Relaxed point defects in MgBe2P2 (P-3m1)

Each is one defect in a periodic cell, named by the atoms that it adds and removes. Nearby atoms may have rearranged, and its site needn't be the most stable one. Unless it was free, the lattice is the bulk crystal's, which may come from another functional.

Be in place of one P atom (Be25Mg12P23, charge +2, atomic moments summing to 0.5 μB), loosely relaxed in r2SCAN+rVV10:
60
Lattice="7.2783 0 -6.191 -3.6392 6.3032 -6.191 3.6392 6.3032 6.191" pbc="T T T"
Be 1.813 5.257 -8.514
Be 5.439 5.252 -8.502
Be 3.63 8.43 -8.54
P 3.613 4.203 -7.85
P 1.828 7.367 -7.829
P 5.439 7.367 -7.834
Mg 5.405 3.165 -6.296
Mg -0.009 6.291 -6.18
Mg 3.637 6.281 -6.183
Mg 5.479 9.471 -6.184
P 5.501 5.195 -4.55
P 3.634 8.411 -4.551
P 7.289 8.409 -4.553
P 3.695 2.116 -4.541
Be 7.25 2.079 -4.517
P -1.847 5.299 -4.529
P 1.826 5.253 -4.546
P -0.04 8.433 -4.543
P 5.489 11.61 -4.547
Be 0.021 4.192 -3.882
Be 3.64 4.206 -3.86
Be 1.803 7.335 -3.859
Be 5.472 7.366 -3.87
Be 3.62 10.497 -3.862
Be 7.272 10.502 -3.863
Be 5.312 0.973 -3.744
Be 7.296 4.331 -3.726
Be -1.689 7.293 -3.747
Be -0.001 2.105 -2.353
Be 3.637 2.122 -2.316
Be 9.115 5.243 -2.314
Be 1.822 5.264 -2.317
Be 5.448 5.262 -2.322
Be -0.002 8.427 -2.315
Be 3.629 8.408 -2.332
Be 7.27 8.408 -2.33
Be 1.827 11.561 -2.329
P 1.825 1.055 -1.663
P -0.007 4.204 -1.661
P 3.641 4.21 -1.657
P 9.089 7.341 -1.67
P 1.796 7.358 -1.658
P 5.452 7.355 -1.67
P 3.638 10.509 -1.659
P 7.276 4.208 -1.63
P 0.009 10.509 -1.648
Mg 1.85 3.163 -0.071
Mg 5.446 3.172 0.011
Mg 0.034 6.295 0.011
Mg 3.647 6.306 -0.018
Mg 7.264 6.34 0.011
Mg 1.822 9.459 -0.014
Mg 5.453 9.459 -0.019
P 5.468 5.259 1.643
P 3.649 8.394 1.634
P 1.827 5.195 1.65
Be 3.655 4.208 2.333
Be 1.806 7.339 2.308
Be 5.444 7.341 2.321
Mg 3.637 6.281 6.102

One Mg vacancy (Be48Mg23P48, charge -2), relaxed in r2SCAN+rVV10:
119
Lattice="0 0 12.3821 10.9175 6.3032 0 0 12.6064 0" pbc="T T T"
Mg 1.778 3.08 0
Mg 5.458 3.151 0
Mg -0.001 6.303 0
Mg 3.638 6.303 0
Mg 7.36 6.303 0.001
Mg 9.138 9.384 0
Mg 1.778 9.525 0
Mg 5.458 9.454 0
Mg 3.556 12.606 0
Mg 7.278 12.606 0
Mg 9.138 15.829 0.001
P 1.816 5.244 1.647
P 5.468 5.254 1.647
P 3.634 8.412 1.647
P 9.102 11.547 1.647
P 5.449 11.557 1.647
P 7.285 14.715 1.647
P 0 2.105 1.655
P 3.647 2.105 1.651
P 9.095 5.251 1.655
P 0.001 8.396 1.651
P 7.271 8.409 1.651
P 1.824 11.553 1.655
Be 1.787 1.032 2.252
Be 3.64 4.205 2.304
Be 7.308 4.22 2.335
Be 1.819 7.348 2.305
Be 9.125 7.336 2.254
Be 5.452 7.354 2.305
Be 3.606 10.522 2.335
Be 7.273 10.508 2.306
Be 10.915 10.468 2.335
Be 5.461 13.657 2.304
Be 9.095 13.651 2.305
Be 10.915 16.841 2.253
Be 0.001 2.128 3.845
Be 9.076 5.24 3.845
Be 1.844 11.543 3.845
Be 3.63 2.095 3.871
Be 5.457 5.248 3.871
Be 1.818 5.258 3.871
Be 0.001 8.416 3.872
Be 3.647 8.404 3.871
Be 7.29 8.399 3.872
Be 5.463 11.551 3.871
Be 9.102 11.562 3.871
Be 7.274 14.708 3.871
P 1.812 1.046 4.527
P 3.632 4.201 4.541
P 5.46 7.348 4.541
P 1.821 7.357 4.541
P 9.102 7.35 4.528
P 7.282 10.505 4.541
P 5.455 13.652 4.541
P 9.094 13.661 4.541
P 10.916 16.815 4.528
P 7.259 4.192 4.568
P 3.656 10.494 4.569
P 10.916 10.526 4.569
Mg -0.001 0 6.191
Mg 1.806 3.128 6.191
Mg 5.458 3.151 6.191
Mg -0.001 6.303 6.191
Mg 3.638 6.303 6.191
Mg 7.304 6.303 6.192
Mg 9.11 9.432 6.191
Mg 1.806 9.477 6.191
Mg 5.458 9.454 6.191
Mg 3.612 12.606 6.191
Mg 7.277 12.606 6.191
Mg 9.11 15.781 6.192
P 3.657 2.111 7.815
P 1.822 5.248 7.842
P 5.461 5.257 7.842
P 0 8.383 7.814
P 3.634 8.404 7.841
P 7.26 8.415 7.814
P 5.456 11.56 7.842
P 9.095 11.552 7.841
P 7.283 14.708 7.842
P 0 2.094 7.855
P 9.104 5.256 7.856
P 1.813 11.559 7.855
Be 1.84 1.062 8.537
Be 3.641 4.201 8.512
Be 7.285 4.207 8.511
Be 1.814 7.347 8.512
Be 5.453 7.357 8.512
Be 9.072 7.366 8.537
Be 3.626 10.509 8.511
Be 7.269 10.505 8.512
Be 10.914 10.493 8.511
Be 5.459 13.66 8.512
Be 9.097 13.651 8.512
Be 10.915 16.781 8.537
Be 3.608 2.083 10.047
Be 0.001 8.44 10.047
Be 7.31 8.387 10.047
Be 0.001 2.067 10.13
Be 1.821 5.257 10.078
Be 5.455 5.252 10.078
Be 9.129 5.271 10.131
Be 3.643 8.401 10.077
Be 1.791 11.572 10.129
Be 5.464 11.555 10.078
Be 9.097 11.561 10.077
Be 7.276 14.704 10.078
P 1.821 1.051 10.728
P 3.631 4.194 10.736
P 7.269 4.197 10.732
P 1.814 7.362 10.735
P 5.466 7.352 10.735
P 9.092 7.356 10.728
P 3.645 10.499 10.731
P 7.282 10.497 10.735
P 10.915 10.513 10.731
P 5.447 13.654 10.736
P 9.1 13.665 10.736
P 10.916 16.803 10.728
